Relaxed crystal structures

Y2HfO4F2 (P-3m1), relaxed in r2SCAN+rVV10:
{"group": "P-3m1", "cell": {"a": 3.718, "c": 9.164}, "sites": [["Hf", "1a", 0, 0, 0], ["O", "2d", "1/3", "2/3", 0.0675], ["O", "2c", 0, 0, 0.2391], ["Y", "2d", "1/3", "2/3", 0.3068], ["F", "2d", "1/3", "2/3", 0.5767]]}

Y4O4NI (P-3m1), relaxed in r2SCAN+rVV10:
{"group": "P-3m1", "cell": {"a": 3.722, "c": 13.927}, "sites": [["N", "1a", 0, 0, 0], ["Y", "2d", "1/3", "2/3", 0.0984], ["O", "2d", "1/3", "2/3", 0.8377], ["O", "2d", "1/3", "2/3", 0.2979], ["Y", "2d", "1/3", "2/3", 0.6854], ["I", "1b", 0, 0, 0.5]]}

KY3O4F2 (P-3m1), relaxed in r2SCAN+rVV10:
{"group": "P-3m1", "cell": {"a": 3.739, "c": 12.189}, "sites": [["Y", "1a", 0, 0, 0], ["O", "2d", "1/3", "2/3", 0.073], ["O", "2c", 0, 0, 0.2272], ["Y", "2d", "1/3", "2/3", 0.2452], ["F", "2d", "1/3", "2/3", 0.6207], ["K", "1b", 0, 0, 0.5]]}

Y4O4NF (P-3m1), relaxed in r2SCAN+rVV10:
{"group": "P-3m1", "cell": {"a": 3.685, "c": 11.909}, "sites": [["N", "1a", 0, 0, 0], ["Y", "2d", "1/3", "2/3", 0.1158], ["O", "2d", "1/3", "2/3", 0.8076], ["O", "2d", "1/3", "2/3", 0.3558], ["Y", "2d", "1/3", "2/3", 0.6284], ["F", "1b", 0, 0, 0.5]]}

Y3O3ClF2 (P-3m1), relaxed in r2SCAN+rVV10:
{"group": "P-3m1", "cell": {"a": 3.761, "c": 22.298}, "sites": [["Y", "2d", "1/3", "2/3", 0.0643], ["O", "2d", "1/3", "2/3", 0.962], ["Cl", "2c", 0, 0, 0.1418], ["F", "2d", "1/3", "2/3", 0.2474], ["Y", "2c", 0, 0, 0.295], ["O", "2d", "1/3", "2/3", 0.6793], ["O", "2c", 0, 0, 0.3964], ["Y", "2d", "1/3", "2/3", 0.578], ["F", "2d", "1/3", "2/3", 0.4693]]}

Y3HO3ClF (P-3m1), relaxed in r2SCAN+rVV10:
{"group": "P-3m1", "cell": {"a": 3.763, "c": 22.362}, "sites": [["Y", "2d", "1/3", "2/3", 0.0641], ["O", "2d", "1/3", "2/3", 0.9621], ["Cl", "2c", 0, 0, 0.1414], ["H", "2d", "1/3", "2/3", 0.2498], ["Y", "2c", 0, 0, 0.2959], ["O", "2d", "1/3", "2/3", 0.6791], ["O", "2c", 0, 0, 0.397], ["Y", "2d", "1/3", "2/3", 0.5777], ["F", "2d", "1/3", "2/3", 0.4695]]}

Y2ThO4ClF (P-3m1), relaxed in r2SCAN+rVV10:
{"group": "P-3m1", "cell": {"a": 3.839, "c": 22.212}, "sites": [["Th", "1a", 0, 0, 0], ["O", "2d", "1/3", "2/3", 0.0374], ["O", "2c", 0, 0, 0.1118], ["Y", "2d", "1/3", "2/3", 0.1383], ["Cl", "2d", "1/3", "2/3", 0.7858], ["F", "2d", "1/3", "2/3", 0.3169], ["Y", "2d", "1/3", "2/3", 0.6371], ["O", "2c", 0, 0, 0.3889], ["O", "2d", "1/3", "2/3", 0.5374], ["Th", "1b", 0, 0, 0.5]]}

Y2ThO4ClF (P-3m1), relaxed in r2SCAN:
{"group": "P-3m1", "cell": {"a": 3.847, "c": 22.61}, "sites": [["Th", "1a", 0, 0, 0], ["O", "2d", "1/3", "2/3", 0.0368], ["O", "2c", 0, 0, 0.1101], ["Y", "2d", "1/3", "2/3", 0.1362], ["Cl", "2d", "1/3", "2/3", 0.7888], ["F", "2d", "1/3", "2/3", 0.3196], ["Y", "2d", "1/3", "2/3", 0.6349], ["O", "2c", 0, 0, 0.3906], ["O", "2d", "1/3", "2/3", 0.5368], ["Th", "1b", 0, 0, 0.5]]}

Y3O3BrF2 (P-3m1), relaxed in r2SCAN+rVV10:
{"group": "P-3m1", "cell": {"a": 3.769, "c": 23.088}, "sites": [["Y", "2d", "1/3", "2/3", 0.0621], ["O", "2d", "1/3", "2/3", 0.963], ["Br", "2c", 0, 0, 0.1459], ["F", "2d", "1/3", "2/3", 0.2565], ["Y", "2c", 0, 0, 0.3025], ["O", "2d", "1/3", "2/3", 0.6728], ["O", "2c", 0, 0, 0.4002], ["Y", "2d", "1/3", "2/3", 0.5752], ["F", "2d", "1/3", "2/3", 0.4704]]}

Gd2YO3ClF2 (P-3m1), relaxed in r2SCAN+rVV10:
{"group": "P-3m1", "cell": {"a": 3.808, "c": 22.306}, "sites": [["Gd", "2d", "1/3", "2/3", 0.0656], ["O", "2d", "1/3", "2/3", 0.9617], ["Cl", "2c", 0, 0, 0.1435], ["F", "2d", "1/3", "2/3", 0.2474], ["Gd", "2c", 0, 0, 0.2955], ["O", "2d", "1/3", "2/3", 0.6776], ["O", "2c", 0, 0, 0.3981], ["Y", "2d", "1/3", "2/3", 0.577], ["F", "2d", "1/3", "2/3", 0.4694]]}

Gd2YHO3ClF (P-3m1), relaxed in r2SCAN+rVV10:
{"group": "P-3m1", "cell": {"a": 3.81, "c": 22.278}, "sites": [["Gd", "2d", "1/3", "2/3", 0.0656], ["O", "2d", "1/3", "2/3", 0.9617], ["Cl", "2c", 0, 0, 0.1438], ["H", "2d", "1/3", "2/3", 0.25], ["Gd", "2c", 0, 0, 0.2956], ["O", "2d", "1/3", "2/3", 0.6782], ["O", "2c", 0, 0, 0.3984], ["Y", "2d", "1/3", "2/3", 0.5771], ["F", "2d", "1/3", "2/3", 0.4694]]}

Gd2YO3BrF2 (P-3m1), relaxed in r2SCAN+rVV10:
{"group": "P-3m1", "cell": {"a": 3.814, "c": 23.122}, "sites": [["Gd", "2d", "1/3", "2/3", 0.0633], ["O", "2d", "1/3", "2/3", 0.9627], ["Br", "2c", 0, 0, 0.1475], ["F", "2d", "1/3", "2/3", 0.2568], ["Gd", "2c", 0, 0, 0.303], ["O", "2d", "1/3", "2/3", 0.6711], ["O", "2c", 0, 0, 0.4019], ["Y", "2d", "1/3", "2/3", 0.5742], ["F", "2d", "1/3", "2/3", 0.4705]]}

Gd2YO3ClF2 (P-3m1), relaxed in r2SCAN+rVV10:
{"group": "P-3m1", "cell": {"a": 3.827, "c": 21.998}, "sites": [["Y", "2d", "1/3", "2/3", 0.0635], ["O", "2d", "1/3", "2/3", 0.961], ["F", "2c", 0, 0, 0.1101], ["F", "2d", "1/3", "2/3", 0.1728], ["Gd", "2c", 0, 0, 0.2216], ["O", "2d", "1/3", "2/3", 0.7516], ["O", "2c", 0, 0, 0.3264], ["Gd", "2d", "1/3", "2/3", 0.6465], ["Cl", "2d", "1/3", "2/3", 0.4327]]}

Gd2YO3ClF2 (P4/nmm), relaxed in r2SCAN+rVV10:
{"group": "P4/nmm", "origin": 2, "cell": {"a": 3.867, "c": 17.764}, "sites": [["O", "2a", 0.75, 0.25, 0], ["Y", "2c", 0.25, 0.25, 0.0641], ["F", "4f", 0.75, 0.25, 0.1519], ["Gd", "2c", 0.25, 0.25, 0.7588], ["O", "4f", 0.75, 0.25, 0.3076], ["Gd", "2c", 0.25, 0.25, 0.3742], ["Cl", "2c", 0.25, 0.25, 0.5504]]}
